Relaxed structures from a DFT study of Al on In's site at the I1 stacking fault on (0001) in InN (P63mc)

They can include metastable forms and reference structures, such as a clean host or a free molecule. Learned potentials proposed many of the starting structures, and made any amorphous part.

A guest at one site (AlIn107N108), relaxed in r2SCAN:
216
Lattice="10.6427 -6.1446 0 0 12.2892 0 -1.7738 1.0241 25.7689" pbc="T T T"
In 7.096 0 -0.002
N 5.321 -3.073 2.168
N 8.867 -3.071 2.162
N 3.547 -0.002 2.164
N 7.095 0 2.171
N 1.773 3.072 2.161
N 5.323 3.074 2.164
N 8.869 3.072 2.168
N -0.003 6.145 2.162
N 3.55 6.145 2.163
N 7.095 6.144 2.17
N 1.774 9.217 2.17
N 0 12.287 2.163
In 7.096 -4.095 2.863
In 1.774 -1.023 2.865
In 5.319 -1.024 2.864
In 8.871 -1.025 2.865
In -0.002 2.047 2.852
In 3.549 2.047 2.853
In 7.094 2.05 2.864
In 1.773 5.122 2.852
In 5.32 5.12 2.865
In 8.871 5.121 2.864
In -0.001 8.191 2.863
In 3.548 8.191 2.864
N 7.099 -4.094 5.036
N 1.773 -1.02 5.039
N 5.317 -1.023 5.037
N 8.873 -1.027 5.039
N -0.002 2.047 5.02
N 3.549 2.047 5.02
N 7.091 2.051 5.037
N 1.773 5.122 5.02
N 5.317 5.118 5.039
N 8.873 5.122 5.037
N -0.001 8.188 5.036
N 3.548 8.188 5.037
In 5.321 -3.073 5.728
In 8.877 -3.077 5.736
In 0.001 0.009 5.736
In 3.546 0.009 5.735
In 7.095 -0.001 5.723
In 1.773 3.072 5.705
In 5.312 3.068 5.735
In 8.869 3.072 5.728
In 0.007 6.139 5.736
In 3.539 6.139 5.736
In 7.094 6.144 5.723
In 1.773 9.217 5.723
N 5.321 -3.073 7.901
N 8.888 -3.081 7.911
N 0.002 0.021 7.911
N 3.544 0.021 7.911
N 7.095 -0.001 7.893
N 1.773 3.072 7.858
N 5.301 3.064 7.911
N 8.868 3.072 7.901
N 0.016 6.131 7.911
N 3.53 6.131 7.911
N 7.094 6.144 7.893
N 1.773 9.217 7.893
In 7.102 -4.095 8.586
In 1.773 -1.025 8.584
In 5.316 -1.019 8.586
In 8.868 -1.025 8.584
In 7.087 2.049 8.586
In 0.034 2.067 8.629
In 3.513 2.067 8.629
In 1.773 5.08 8.629
In 5.321 5.12 8.584
In 8.873 5.126 8.586
In 0.002 8.185 8.586
In 3.544 8.185 8.586
N 7.127 -4.085 10.756
N 5.294 -1.003 10.756
N 8.866 -1.024 10.75
N 7.061 2.06 10.756
N 0.184 2.154 10.818
N 3.361 2.155 10.818
N 1.773 4.905 10.818
N 5.322 5.121 10.75
N 8.895 5.142 10.756
N 0.005 8.158 10.756
N 3.541 8.157 10.756
N 1.773 11.262 10.75
In 8.929 -3.074 11.438
In 7.091 0.001 11.442
In 0.029 0.052 11.438
In 3.517 0.052 11.437
Al 1.773 3.071 11.447
In 5.26 3.071 11.438
In 8.868 3.072 11.435
In 0.03 6.092 11.438
In 3.516 6.092 11.438
In 7.097 6.145 11.442
In 1.773 9.213 11.442
In 5.321 9.216 11.435
N 1.773 3.071 13.386
N 8.876 -3.078 13.61
N -0.001 0.008 13.61
N 3.547 0.008 13.609
N 7.099 -0.003 13.614
N 5.313 3.067 13.61
N 8.868 3.071 13.609
N 0.007 6.14 13.61
N 3.539 6.139 13.61
N 7.09 6.141 13.614
N 1.773 9.221 13.614
N 5.32 9.216 13.609
In 7.101 -2.054 14.303
In 3.547 -2.04 14.303
In 5.325 1.021 14.308
In 8.876 1.019 14.303
In 1.773 1.062 14.258
In 0.032 4.076 14.258
In 3.513 4.076 14.258
In 7.087 4.091 14.303
In 1.773 7.173 14.308
In 5.313 7.164 14.303
In 8.864 7.165 14.308
In -0.002 10.249 14.303
N 1.773 1.04 16.436
N 0.013 4.087 16.436
N 3.533 4.087 16.436
N 7.097 -2.05 16.473
N 3.547 -2.046 16.473
N 5.322 1.023 16.476
N 8.87 1.022 16.473
N 7.092 4.094 16.473
N 1.773 7.169 16.476
N 5.318 7.166 16.473
N 8.867 7.167 16.476
N -0.001 10.243 16.473
In 5.321 -3.073 17.165
In 8.878 -3.07 17.153
In 0.007 0.006 17.153
In 3.539 0.006 17.153
In 7.095 -0.001 17.166
In 1.773 3.071 17.173
In 5.311 3.075 17.153
In 8.868 3.072 17.165
In 0.001 6.134 17.153
In 3.545 6.134 17.153
In 7.093 6.143 17.166
In 1.773 9.217 17.166
N 5.321 -3.073 19.336
N 8.872 -3.071 19.327
N 0.003 0.002 19.327
N 3.543 0.002 19.327
N 7.094 0 19.337
N 1.774 3.072 19.339
N 5.317 3.074 19.327
N 8.868 3.072 19.336
N 0 6.14 19.327
N 3.547 6.14 19.327
N 7.095 6.144 19.336
N 1.774 9.216 19.336
In 8.871 -5.12 20.023
In 7.097 -2.05 20.026
In 3.547 -2.046 20.027
In 1.773 1.023 20.033
In 5.318 1.025 20.023
In 8.871 1.023 20.026
In -0.001 4.096 20.033
In 3.548 4.096 20.033
In 7.092 4.095 20.027
In 1.773 7.166 20.023
In 5.319 7.167 20.026
In -0.001 10.243 20.026
N 8.869 -5.121 22.197
N 3.547 -2.047 22.199
N 7.095 -2.049 22.199
N 1.774 1.023 22.203
N 5.32 1.024 22.196
N 8.87 1.024 22.199
N 0 4.096 22.203
N 3.548 4.096 22.203
N 7.094 4.095 22.199
N 1.774 7.168 22.197
N 5.32 7.168 22.198
N 0 10.242 22.198
In 5.321 -3.073 22.894
In 8.868 -3.074 22.895
In 3.549 0 22.897
In 7.094 0 22.892
In 1.774 3.072 22.898
In 5.322 3.071 22.897
In 8.869 3.073 22.894
In 0 6.146 22.895
In 3.547 6.146 22.896
In 7.094 6.144 22.893
In 1.773 9.217 22.893
In -0.001 12.288 22.896
N 8.868 -3.073 25.067
N 3.549 0 25.069
N 7.094 0.001 25.064
N 1.775 3.072 25.068
N 5.322 3.071 25.069
N 8.869 3.073 25.066
N 0 6.146 25.067
N 3.549 6.145 25.067
N 7.094 6.144 25.066
N 1.774 9.218 25.066
N 5.32 9.216 25.066
N 0 12.288 25.067
In 3.547 -2.049 25.764
In 7.094 -2.047 25.76
In 1.774 1.022 25.762
In 8.867 1.025 25.76
In 0 4.096 25.759
In 3.549 4.097 25.762
In 7.095 4.097 25.764
In 1.775 7.17 25.761
In 5.322 7.169 25.765
In 0 10.24 25.765
In -1.774 13.312 25.761

A guest at one site (AlIn107N108), relaxed in r2SCAN:
216
Lattice="10.6427 -6.1446 0 0 12.2892 0 -1.7738 1.0241 25.7689" pbc="T T T"
N 8.868 -3.072 2.158
N 0 0 2.158
N 3.547 0 2.159
N 7.095 0.001 2.16
N 1.773 3.072 2.158
N 5.322 3.073 2.161
N 8.869 3.072 2.157
N -0.001 6.144 2.158
N 3.548 6.145 2.157
N 7.095 6.145 2.158
N 1.774 9.215 2.161
N 5.321 9.216 2.16
In 7.095 -4.097 2.856
In 1.773 -1.024 2.853
In 5.321 -1.024 2.854
In 8.869 -1.024 2.856
In -0.001 2.048 2.853
In 3.547 2.049 2.853
In 7.096 2.049 2.857
In 1.774 5.121 2.852
In 5.321 5.121 2.856
In 8.869 5.12 2.852
In -0.001 8.192 2.856
In 3.548 8.192 2.857
N 7.094 -4.096 5.029
N 1.774 -1.025 5.024
N 5.32 -1.024 5.024
N 8.868 -1.024 5.029
N 0 2.048 5.024
N 3.548 2.048 5.024
N 7.097 2.048 5.029
N 1.774 5.119 5.023
N 5.322 5.121 5.029
N 8.87 5.121 5.023
N -0.001 8.191 5.029
N 3.548 8.191 5.029
In 5.32 -3.07 5.723
In 8.87 -3.073 5.721
In 0 0 5.719
In 3.547 0 5.72
In 7.092 -0.001 5.724
In 1.774 3.071 5.719
In 5.32 3.072 5.721
In 8.87 3.075 5.724
In 0.002 6.142 5.723
In 3.545 6.142 5.724
In 7.098 6.144 5.723
In 1.774 9.217 5.721
N 5.318 -3.065 7.897
N 8.87 -3.074 7.893
N 0.004 0.002 7.889
N 3.544 0.002 7.889
N 7.087 -0.001 7.897
N 1.774 3.067 7.889
N 5.32 3.071 7.893
N 8.873 3.079 7.897
N 0.005 6.137 7.896
N 3.543 6.137 7.897
N 7.104 6.143 7.896
N 1.774 9.218 7.893
In 7.093 -4.094 8.582
In 1.774 -1.022 8.59
In 5.309 -1.017 8.603
In 8.865 -1.024 8.582
In 0.002 2.046 8.59
In 3.546 2.047 8.59
In 7.098 2.051 8.582
In 1.774 5.105 8.603
In 5.326 5.121 8.582
In 8.882 5.127 8.603
In 0.002 8.188 8.582
In 3.546 8.188 8.582
N 7.085 -4.088 10.751
N 5.29 -1.006 10.782
N 8.857 -1.02 10.751
N -0.002 2.049 10.759
N 3.551 2.049 10.759
N 7.106 2.056 10.751
N 1.774 5.083 10.782
N 5.335 5.125 10.751
N 8.901 5.138 10.782
N 0.003 8.179 10.751
N 3.546 8.179 10.751
N 1.774 11.261 10.759
In 8.863 -3.069 11.441
In 7.085 0.008 11.449
In 5.329 3.076 11.441
In 8.882 3.077 11.449
In -0.002 6.13 11.45
In 3.55 6.13 11.449
In 7.106 6.153 11.449
In 1.774 9.208 11.441
In 5.309 9.221 11.449
In 0.034 0.019 11.501
In 3.514 0.019 11.501
In 1.774 3.033 11.501
N 5.291 -3.052 13.626
N 8.864 -3.07 13.613
N 7.062 0.015 13.626
N 5.328 3.075 13.613
N 8.9 3.093 13.626
N 0.003 6.107 13.626
N 3.545 6.106 13.626
N 7.129 6.16 13.626
N 1.774 9.21 13.613
N 0.185 0.106 13.698
N 3.363 0.106 13.698
N 1.774 2.858 13.698
In 8.929 -5.115 14.313
In 3.513 -2 14.313
In 7.089 -2.045 14.311
Al 1.774 1.023 14.33
In 5.262 1.029 14.313
In 8.869 1.024 14.31
In 0.025 4.041 14.313
In 3.523 4.041 14.313
In 7.103 4.1 14.311
In 1.774 7.16 14.311
In 5.322 7.168 14.31
In 0.036 10.289 14.313
N 1.774 1.024 16.263
N 8.876 -5.118 16.477
N 3.542 -2.043 16.477
N 7.092 -2.047 16.477
N 5.314 1.026 16.477
N 8.869 1.024 16.477
N 0.002 4.088 16.477
N 3.546 4.088 16.477
N 7.098 4.098 16.477
N 1.774 7.165 16.477
N 5.322 7.168 16.477
N 0.006 10.246 16.477
In 0.034 0.019 17.121
In 3.515 0.019 17.121
In 1.774 3.034 17.121
In 5.315 -3.069 17.163
In 8.865 -3.07 17.168
In 7.089 0.003 17.163
In 5.325 3.074 17.168
In 8.875 3.076 17.163
In 0.001 6.137 17.163
In 3.547 6.137 17.163
In 7.102 6.148 17.163
In 1.774 9.212 17.167
N 5.32 -3.071 19.334
N 8.868 -3.072 19.336
N 0.014 0.008 19.3
N 3.534 0.008 19.299
N 7.093 0.001 19.334
N 1.774 3.056 19.3
N 5.322 3.073 19.336
N 8.871 3.074 19.334
N 0 6.142 19.334
N 3.547 6.142 19.334
N 7.097 6.145 19.334
N 1.774 9.216 19.335
In 8.878 -5.124 20.014
In 3.546 -2.039 20.014
In 7.094 -2.048 20.027
In 1.774 1.024 20.035
In 5.312 1.021 20.014
In 8.869 1.024 20.025
In 0.007 4.09 20.014
In 3.54 4.09 20.014
In 7.096 4.097 20.027
In 1.774 7.168 20.027
In 5.321 7.169 20.025
In 0.002 10.25 20.014
N 8.872 -5.122 22.188
N 3.547 -2.044 22.188
N 7.095 -2.048 22.198
N 1.774 1.024 22.201
N 5.317 1.022 22.188
N 8.869 1.024 22.197
N 0.003 4.094 22.188
N 3.544 4.094 22.188
N 7.095 4.096 22.198
N 1.774 7.169 22.198
N 5.321 7.169 22.197
N 0 10.245 22.188
In 5.319 -3.071 22.887
In 8.871 -3.073 22.884
In -0.001 -0.001 22.894
In 3.548 0 22.894
In 7.093 0.002 22.887
In 1.774 3.074 22.894
In 5.319 3.071 22.885
In 8.871 3.074 22.887
In 0 6.143 22.888
In 3.547 6.142 22.887
In 7.097 6.146 22.887
In 1.774 9.22 22.885
N 5.32 -3.072 25.06
N 8.869 -3.072 25.058
N 0 0 25.064
N 3.548 0 25.064
N 7.094 0.001 25.06
N 1.774 3.073 25.064
N 5.32 3.072 25.058
N 8.87 3.073 25.06
N 0 6.144 25.06
N 3.548 6.144 25.06
N 7.095 6.145 25.06
N 1.774 9.218 25.058
In 8.868 -5.12 25.756
In 7.094 -2.048 25.754
In 1.773 1.024 25.758
In 5.322 1.025 25.758
In 8.868 1.024 25.754
In -0.001 4.097 25.756
In 3.549 4.097 25.758
In 7.095 4.096 25.753
In 1.774 7.169 25.753
In 5.321 7.169 25.754
In 0 10.24 25.758
In 3.547 10.24 25.758

A guest at one site (AlIn107N108), relaxed in r2SCAN:
216
Lattice="10.6427 -6.1446 0 0 12.2892 0 -1.7738 1.0241 25.7689" pbc="T T T"
In 5.322 -3.071 0.001
In 8.87 -3.074 0.001
In 0.001 0.001 0.003
In 7.093 0.001 0.003
In 8.867 3.071 0.001
In 0.002 6.144 0.001
In 3.547 6.143 0.003
In 7.093 6.144 0.001
In 1.773 9.219 0.001
N 5.323 -3.067 2.174
N 8.873 -3.076 2.174
N 0.004 0.002 2.177
N 3.548 -0.001 2.159
N 7.091 0.002 2.177
N 1.773 3.073 2.158
N 5.322 3.073 2.158
N 8.865 3.069 2.174
N 0.005 6.143 2.174
N 3.548 6.14 2.177
N 7.09 6.143 2.174
N 1.773 9.222 2.174
In 3.548 2.048 2.844
In 7.095 -4.096 2.865
In 1.782 -1.018 2.874
In 5.313 -1.018 2.874
In 8.869 -1.024 2.86
In 0.009 2.052 2.873
In 7.086 2.052 2.873
In 1.775 5.111 2.873
In 5.321 5.111 2.873
In 8.869 5.121 2.86
In 0 8.193 2.865
In 3.548 8.193 2.86
N 7.096 -4.096 5.039
N 1.792 -1.011 5.049
N 5.305 -1.01 5.049
N 8.871 -1.025 5.03
N 3.548 2.048 4.999
N 0.021 2.057 5.049
N 7.076 2.057 5.049
N 1.778 5.099 5.049
N 5.319 5.099 5.049
N 8.869 5.12 5.03
N 0.001 8.193 5.039
N 3.548 8.194 5.03
In 5.32 -3.064 5.724
In 8.878 -3.074 5.724
In 0 -0.001 5.719
In 7.097 -0.001 5.719
In 8.862 3.071 5.724
In 0.006 6.139 5.724
In 3.548 6.146 5.719
In 7.09 6.139 5.724
In 1.777 9.225 5.724
In 3.548 0.04 5.769
In 1.808 3.053 5.769
In 5.288 3.053 5.769
N 8.904 -3.086 7.895
N 5.317 -3.036 7.894
N 7.102 -0.004 7.884
N 8.836 3.059 7.894
N 0.029 6.122 7.894
N 7.068 6.122 7.894
N 3.548 6.151 7.884
N 1.78 9.253 7.895
N -0.005 12.286 7.884
N 3.548 0.213 7.96
N 1.959 2.966 7.96
N 5.138 2.966 7.96
In 7.096 -4.096 8.57
In 1.8 -0.97 8.572
In 5.297 -0.97 8.572
In 8.875 -1.027 8.577
In 0.06 2.043 8.572
Al 3.549 2.049 8.587
In 7.037 2.043 8.572
In 1.809 5.072 8.572
In 5.288 5.072 8.572
In 8.864 5.117 8.577
In 0.001 8.193 8.57
In 3.548 8.199 8.577
N 3.548 2.048 10.523
N 7.096 -4.096 10.737
N 1.775 -1.016 10.737
N 5.321 -1.016 10.737
N 8.873 -1.026 10.744
N 0.008 2.045 10.737
N 7.088 2.045 10.737
N 1.781 5.116 10.737
N 5.315 5.116 10.737
N 8.866 5.118 10.743
N 0.001 8.193 10.737
N 3.548 8.197 10.744
In 5.323 -3.064 11.428
In 8.876 -3.078 11.428
In 3.548 0.038 11.382
In 7.099 -0.002 11.434
In 1.807 3.053 11.382
In 5.289 3.053 11.382
In 8.863 3.067 11.428
In 0.009 6.141 11.428
In 3.548 6.148 11.434
In 7.087 6.141 11.428
In 1.773 9.226 11.428
In -0.003 12.287 11.434
N 5.323 -3.067 13.605
N 8.873 -3.076 13.605
N 3.548 0.017 13.567
N 7.098 -0.002 13.609
N 1.789 3.063 13.567
N 5.307 3.063 13.567
N 8.865 3.068 13.605
N 0.006 6.143 13.605
N 3.548 6.147 13.609
N 7.09 6.143 13.605
N 1.773 9.222 13.605
N -0.003 12.287 13.609
In 3.548 -2.032 14.287
In 7.1 -2.05 14.305
In 1.774 1.024 14.294
In 5.32 1.024 14.294
In 8.873 1.02 14.305
In 0.014 4.088 14.287
In 3.547 4.095 14.294
In 7.081 4.088 14.287
In 1.775 7.174 14.305
In 5.32 7.174 14.305
In 8.865 7.164 14.305
In -0.005 10.239 14.305
N 3.547 -2.043 16.461
N 7.096 -2.049 16.475
N 1.774 1.024 16.466
N 5.32 1.024 16.466
N 8.87 1.022 16.475
N 0.004 4.093 16.462
N 3.547 4.095 16.466
N 7.089 4.093 16.461
N 1.774 7.17 16.475
N 5.32 7.17 16.475
N 8.867 7.167 16.475
N -0.003 10.24 16.475
In 5.319 -3.069 17.165
In 8.872 -3.072 17.164
In 0 0 17.166
In 3.547 0.001 17.167
In 7.094 0 17.165
In 1.775 3.071 17.167
In 5.319 3.071 17.167
In 8.865 3.072 17.165
In 0.001 6.141 17.164
In 3.547 6.143 17.166
In 7.093 6.141 17.164
In 1.775 9.22 17.164
N 5.32 -3.072 19.337
N 8.869 -3.072 19.337
N 0 0 19.338
N 3.547 0 19.338
N 7.094 0 19.337
N 1.774 3.072 19.338
N 5.321 3.072 19.338
N 8.867 3.072 19.337
N -0.001 6.143 19.337
N 3.547 6.144 19.338
N 7.094 6.143 19.336
N 1.774 9.218 19.336
In 3.547 -2.049 20.035
In 7.094 -2.048 20.032
In 1.773 1.023 20.034
In 5.321 1.023 20.034
In 8.868 1.024 20.032
In -0.001 4.096 20.033
In 3.547 4.096 20.033
In 7.094 4.096 20.035
In 1.773 7.169 20.03
In 5.321 7.169 20.032
In 8.867 7.168 20.03
In -0.001 10.24 20.032
N 7.094 -2.048 22.204
N 1.773 1.023 22.205
N 5.322 1.023 22.205
N 8.867 1.024 22.204
N -0.001 4.096 22.205
N 3.548 4.097 22.205
N 7.095 4.097 22.207
N 1.773 7.17 22.203
N 5.322 7.169 22.204
N 8.867 7.168 22.203
N -0.001 10.239 22.204
N 3.547 10.24 22.207
In 5.321 -3.073 22.902
In 8.867 -3.074 22.898
In 3.548 -0.001 22.9
In 7.095 0 22.903
In 1.773 3.072 22.897
In 5.322 3.071 22.9
In 8.869 3.072 22.902
In 0 6.146 22.898
In 3.547 6.146 22.898
In 7.095 6.145 22.903
In 1.773 9.216 22.903
In -0.002 12.288 22.898
N 5.321 -3.072 25.075
N 8.867 -3.074 25.069
N 3.549 0 25.071
N 7.095 0 25.077
N 1.774 3.072 25.068
N 5.322 3.071 25.07
N 8.869 3.072 25.075
N 0.001 6.147 25.069
N 3.546 6.147 25.069
N 7.095 6.145 25.077
N 1.773 9.217 25.077
N -0.002 12.289 25.069
In 1.773 1.022 25.759
In -0.002 4.097 25.759
In 3.548 4.097 25.759

A guest at one site (AlIn107N108), relaxed in r2SCAN:
216
Lattice="10.6427 -6.1446 0 0 12.2892 0 -1.7738 1.0241 25.7689" pbc="T T T"
N 5.322 -3.07 2.152
N 8.87 -3.072 2.153
N 0.001 0.001 2.151
N 3.549 0.001 2.157
N 7.095 0.002 2.15
N 1.775 3.073 2.157
N 5.323 3.073 2.158
N 8.869 3.073 2.153
N 0.002 6.145 2.153
N 3.549 6.145 2.151
N 7.095 6.145 2.152
N 1.774 9.219 2.152
In 7.096 -4.096 2.847
In 1.774 -1.024 2.85
In 8.869 -1.023 2.846
In 0 2.048 2.849
In 1.775 5.122 2.849
In 5.322 5.123 2.85
In 8.869 5.121 2.847
In 0.001 8.194 2.847
In 3.548 8.194 2.847
In 5.324 -1.023 2.851
In 3.548 2.049 2.851
In 7.097 2.048 2.851
N 7.095 -4.096 5.02
N 1.774 -1.025 5.022
N 5.323 -1.024 5.022
N 8.868 -1.023 5.019
N 0 2.048 5.021
N 3.548 2.049 5.022
N 7.097 2.048 5.022
N 1.775 5.121 5.021
N 5.323 5.122 5.022
N 8.869 5.121 5.02
N 0.001 8.194 5.02
N 3.548 8.194 5.02
In 5.322 -3.072 5.718
In 8.868 -3.071 5.714
In 0 -0.001 5.715
In 3.548 -0.001 5.715
In 7.096 0 5.72
In 1.774 3.073 5.716
In 5.323 3.073 5.715
In 8.87 3.073 5.718
In -0.001 6.145 5.714
In 3.549 6.146 5.715
In 7.097 6.146 5.718
In 1.774 9.216 5.718
N 5.321 -3.073 7.891
N 8.868 -3.072 7.885
N 3.547 -0.002 7.886
N 7.094 0 7.893
N 1.774 3.072 7.888
N 5.322 3.073 7.886
N 8.869 3.072 7.891
N -0.001 6.144 7.885
N 3.549 6.144 7.886
N 7.097 6.145 7.892
N 1.774 9.214 7.892
N 0.001 12.288 7.886
In 7.097 -4.095 8.587
In 1.774 -1.025 8.583
In 5.319 -1.024 8.587
In 8.87 -1.025 8.583
In -0.002 2.047 8.579
In 3.549 2.047 8.579
In 7.094 2.05 8.587
In 1.774 5.122 8.579
In 5.321 5.12 8.583
In 8.872 5.121 8.587
In -0.001 8.189 8.587
In 3.549 8.19 8.587
N -0.003 2.046 10.748
N 3.55 2.045 10.749
N 1.774 5.122 10.748
N 7.1 -4.092 10.76
N 5.314 -1.023 10.76
N 8.868 -1.025 10.754
N 7.09 2.052 10.76
N 5.322 5.12 10.754
N 8.876 5.121 10.76
N -0.002 8.184 10.76
N 3.549 8.184 10.76
N 1.774 11.263 10.754
In 7.093 0 11.448
In 1.774 3.071 11.435
In 7.097 6.144 11.448
In 1.774 9.213 11.448
In 8.877 -3.07 11.461
In 0.007 0.003 11.461
In 3.54 0.003 11.461
In 5.313 3.075 11.461
In 8.869 3.071 11.454
In 0 6.134 11.461
In 3.547 6.134 11.461
In 5.321 9.215 11.454
N 8.889 -3.067 13.643
N 0.016 0.012 13.643
N 3.531 0.012 13.643
N 7.096 -0.002 13.624
N 1.773 3.071 13.594
N 5.301 3.078 13.643
N 8.869 3.071 13.633
N 0.003 6.122 13.643
N 3.544 6.122 13.643
N 7.094 6.142 13.624
N 1.773 9.216 13.624
N 5.321 9.215 13.633
In 7.103 -2.052 14.325
In 3.545 -2.042 14.324
In 5.322 1.021 14.32
In 8.874 1.016 14.324
In 7.087 4.093 14.325
In 1.773 7.168 14.32
In 5.315 7.161 14.325
In 8.867 7.166 14.321
In 0.002 10.247 14.324
In 1.773 1.061 14.368
In 0.034 4.075 14.368
In 3.513 4.075 14.368
N 7.129 -2.063 16.494
N 3.542 -2.014 16.494
N 5.327 1.019 16.485
N 8.897 1 16.494
N 7.061 4.081 16.494
N 5.292 7.145 16.494
N 1.774 7.173 16.485
N 8.863 7.164 16.485
N 0.005 10.275 16.494
N 1.774 1.236 16.559
N 0.184 3.988 16.559
N 3.363 3.988 16.559
In 8.929 -3.078 17.172
In 7.1 -0.005 17.176
In 0.026 0.053 17.172
In 3.521 0.052 17.172
Al 1.774 3.071 17.187
In 5.261 3.066 17.172
In 8.869 3.071 17.17
In 0.033 6.094 17.172
In 3.514 6.094 17.172
In 7.089 6.14 17.176
In 1.774 9.222 17.176
In 5.321 9.215 17.17
N 1.774 3.071 19.122
N 5.322 -3.073 19.338
N 8.877 -3.075 19.338
N 0.003 0.007 19.338
N 3.546 0.007 19.338
N 7.098 -0.002 19.342
N 5.314 3.07 19.338
N 8.869 3.072 19.338
N 0.006 6.138 19.338
N 3.543 6.138 19.338
N 7.093 6.142 19.342
N 1.774 9.219 19.342
In 7.102 -2.053 20.025
In 3.548 -2.041 20.025
In 5.324 1.022 20.029
In 8.876 1.02 20.025
In 1.774 1.062 19.982
In 0.034 4.076 19.982
In 3.514 4.076 19.982
In 7.089 4.092 20.025
In 1.774 7.171 20.028
In 5.315 7.164 20.025
In 8.867 7.166 20.029
In 0 10.248 20.025
N 8.869 -5.121 22.197
N 3.548 -2.045 22.196
N 7.098 -2.049 22.196
N 1.774 1.041 22.16
N 5.323 1.024 22.197
N 8.872 1.023 22.196
N 0.015 4.089 22.161
N 3.534 4.089 22.161
N 7.093 4.096 22.196
N 1.774 7.17 22.197
N 5.32 7.168 22.196
N 0.001 10.244 22.196
In 5.322 -3.072 22.887
In 8.879 -3.069 22.876
In 0.008 0.007 22.876
In 3.541 0.007 22.876
In 7.096 0 22.888
In 1.775 3.073 22.896
In 5.313 3.076 22.876
In 8.87 3.073 22.887
In 0.003 6.136 22.876
In 3.546 6.135 22.876
In 7.095 6.145 22.888
In 1.775 9.218 22.888
N 8.874 -3.069 25.05
N 0.005 0.003 25.05
N 3.545 0.003 25.05
N 5.319 3.075 25.05
N 0.001 6.142 25.05
N 5.322 -3.071 25.059
N 7.096 0.001 25.059
N 1.775 3.073 25.063
N 8.87 3.073 25.059
N 3.548 6.141 25.05
N 7.097 6.146 25.059
N 1.775 9.217 25.059
In 3.548 -2.045 25.749
In 7.098 -2.048 25.749
In -1.771 1.026 25.746
In 5.32 1.026 25.746
In 7.094 4.096 25.749
In -1.771 7.169 25.749
In 1.775 7.167 25.746
In 5.32 7.169 25.749
In 0.001 10.244 25.749
In 1.775 1.024 25.756
In 0 4.098 25.755
In 3.549 4.098 25.756
